Relaxed structures from a DFT study of N on O's site in amorphous In-Ga-Zn oxide (In:Ga:Zn = 1:4:1)

They can include metastable forms and reference structures, such as a clean host or a free molecule. Learned potentials proposed many of the starting structures, and made any amorphous part.

A periodic cell (Ga48In12NO101Zn12, charge -1), relaxed in HSE06:
174
Lattice="12.8583 0 0 0 12.8583 0 0 0 12.8583" pbc="T T T"
O 0.754 7.407 0.031
O 2.628 10.926 0.036
Ga 11.896 8.155 0.141
Ga 6.157 10.17 0.143
Ga 9.69 2.421 0.271
In 1.691 12.799 0.263
Ga 6.724 6.768 0.38
Ga 3.327 5.146 0.542
O 7.456 11.494 0.621
O 5.982 1.204 0.687
O 11.048 6.461 0.666
O 8.288 5.813 0.812
Zn 11.647 12.412 0.81
O 11.19 1.585 0.895
O 4.089 3.442 0.962
O 6.831 8.573 0.951
Ga 5.023 12.451 1.24
O 1.453 2.056 1.251
Zn 7.03 4.294 1.46
Ga 9.012 11.387 1.612
O 3.417 0.399 1.729
O 8.613 2.837 1.724
O 5.124 10.61 1.661
O 2.038 8.872 1.777
O 0.479 12.163 1.835
O 5.9 5.984 1.853
Ga 3.115 2.269 1.988
In 12.531 2.726 2.01
O 11.785 8.773 2.007
Zn 7.049 1.531 2.344
O 2.959 5.726 2.327
Zn 3.614 9.711 2.338
Ga 11.307 5.989 2.397
O 10.568 11.987 2.482
O 11.055 4.179 2.584
O 8.869 9.754 2.611
Ga 0.607 8.201 2.656
O 0.194 6.391 2.873
Ga 4.574 6.456 2.999
In 6.861 8.822 2.986
O 8.229 12.814 3.006
O 6.458 3.203 3.062
O 5.632 0.035 3.171
Ga 9.406 3.546 3.202
Ga 10.365 8.878 3.192
O 10.125 7.034 3.418
O 4.686 8.287 3.445
Ga 0.335 12.851 3.463
O 11.922 1.331 3.6
O 0.934 3.686 3.608
Ga 1.605 5.394 3.585
Ga 10.024 0.46 3.658
O 3.692 2.469 3.765
In 3.745 0.052 4.012
O 3.393 10.732 4.111
Ga 6.956 11.998 4.086
Ga 5.186 3.555 4.248
O 1.814 0.589 4.345
O 0.732 8.786 4.341
O 9.617 2.146 4.412
O 8.597 4.655 4.368
O 4.69 5.307 4.436
O 6.343 10.284 4.41
Ga 8.745 6.426 4.502
O 7.294 7.529 4.538
Zn 1.572 10.444 4.723
Zn 1.827 2.505 4.836
O 12.843 11.657 4.857
O 10.659 9.341 5.039
O 2.146 6.217 5.147
Ga 4.668 9.58 5.051
Zn 11.658 2.5 5.177
O 9.982 12.344 5.287
Ga 11.233 11.02 5.449
O 4.548 0.541 5.917
O 7.244 12.492 5.864
O 11.027 4.109 5.951
O 5.435 3.221 6.134
Zn 9.194 3.391 6.056
In 1.151 7.825 6.136
O 9.185 7.04 6.216
In 3.935 6.068 6.263
O 12.107 6.991 6.329
O 4.413 8.185 6.315
O 12.681 1.625 6.5
Ga 10.654 8.057 6.489
O 2.366 2.629 6.634
O 1.623 9.893 6.581
O 4.555 10.751 6.619
Ga 4.057 2.078 6.775
Ga 5.644 12.213 6.78
Ga 8.885 12.744 6.761
O 5.907 6.004 6.932
In 7.282 7.521 6.874
In 0.416 12.632 6.985
Ga 11.752 5.293 7.106
O 11.746 11.253 7.216
O 8.193 4.367 7.324
O 9.268 1.54 7.403
Ga 6.385 4.292 7.363
O 0.569 4.818 7.629
Ga 2.892 10.738 7.551
O 2.284 12.438 7.73
O 2.085 7.279 7.884
O 9.025 11.314 7.94
O 3.592 4.879 8.005
O 6.529 9.168 7.973
In 0.641 2.765 8.081
Ga 4.75 8.594 8.14
O 10.569 8.754 8.18
O 10.649 5.913 8.441
Ga 10.638 10.553 8.492
O 6.28 12.381 8.477
O 4.426 1.925 8.565
Ga 1.954 5.495 8.643
O 7.742 6.633 8.833
O 11.535 3.163 8.927
Ga 9.004 5.205 8.902
O 3.381 9.597 8.897
Ga 9.999 2.193 8.961
O 0.492 0.835 9.137
O 5.926 4.087 9.203
In 7.425 10.697 9.208
Ga 4.007 3.58 9.367
O 4.605 7.322 9.452
Ga 5.263 0.626 9.593
O 2.03 3.548 9.553
Ga 1.989 8.236 9.603
Ga 2.095 0.004 9.724
O 8.888 3.493 9.725
Zn 5.949 5.942 9.741
In 11.353 7.398 9.85
O 0.198 8.769 9.807
O 3.896 12.332 9.818
O 1.982 6.414 10.238
O 11.076 10.947 10.199
O 1.549 11.17 10.201
O 10.582 0.93 10.266
O 8.395 9.282 10.37
Ga 7.976 7.515 10.521
Zn 7.278 3.224 10.688
O 7.95 12.057 10.729
Ga 12.415 1.061 10.778
Zn 11.594 3.972 10.755
O 9.348 6.243 10.772
Ga 12.818 10.512 10.814
O 6.18 1.483 10.906
O 12.219 5.778 10.876
In 3.69 10.74 11.115
O 3.934 3.239 11.204
Ga 4.641 7.718 11.342
O 2.802 8.732 11.305
Ga 9.579 12.68 11.344
O 2.233 1.053 11.373
O 0.053 2.689 11.42
Ga 1.937 2.956 11.388
N 6.457 6.892 11.41
O 5.36 9.492 11.464
Zn 9.805 9.96 11.514
O 10.714 8.328 11.634
Ga 0.961 6.029 11.71
O 12.673 12.524 11.928
Ga 6.955 0.134 12.142
O 10.221 3.907 12.223
O 8.655 1.118 12.331
O 5.314 11.959 12.257
Ga 5.216 2.662 12.45
O 6.654 3.764 12.42
O 1.787 4.563 12.502
Ga 9.696 5.649 12.512
O 12.855 9.817 12.518
O 4.015 6.624 12.686
O 10.032 11.466 12.738
Ga 1.737 9.185 12.821
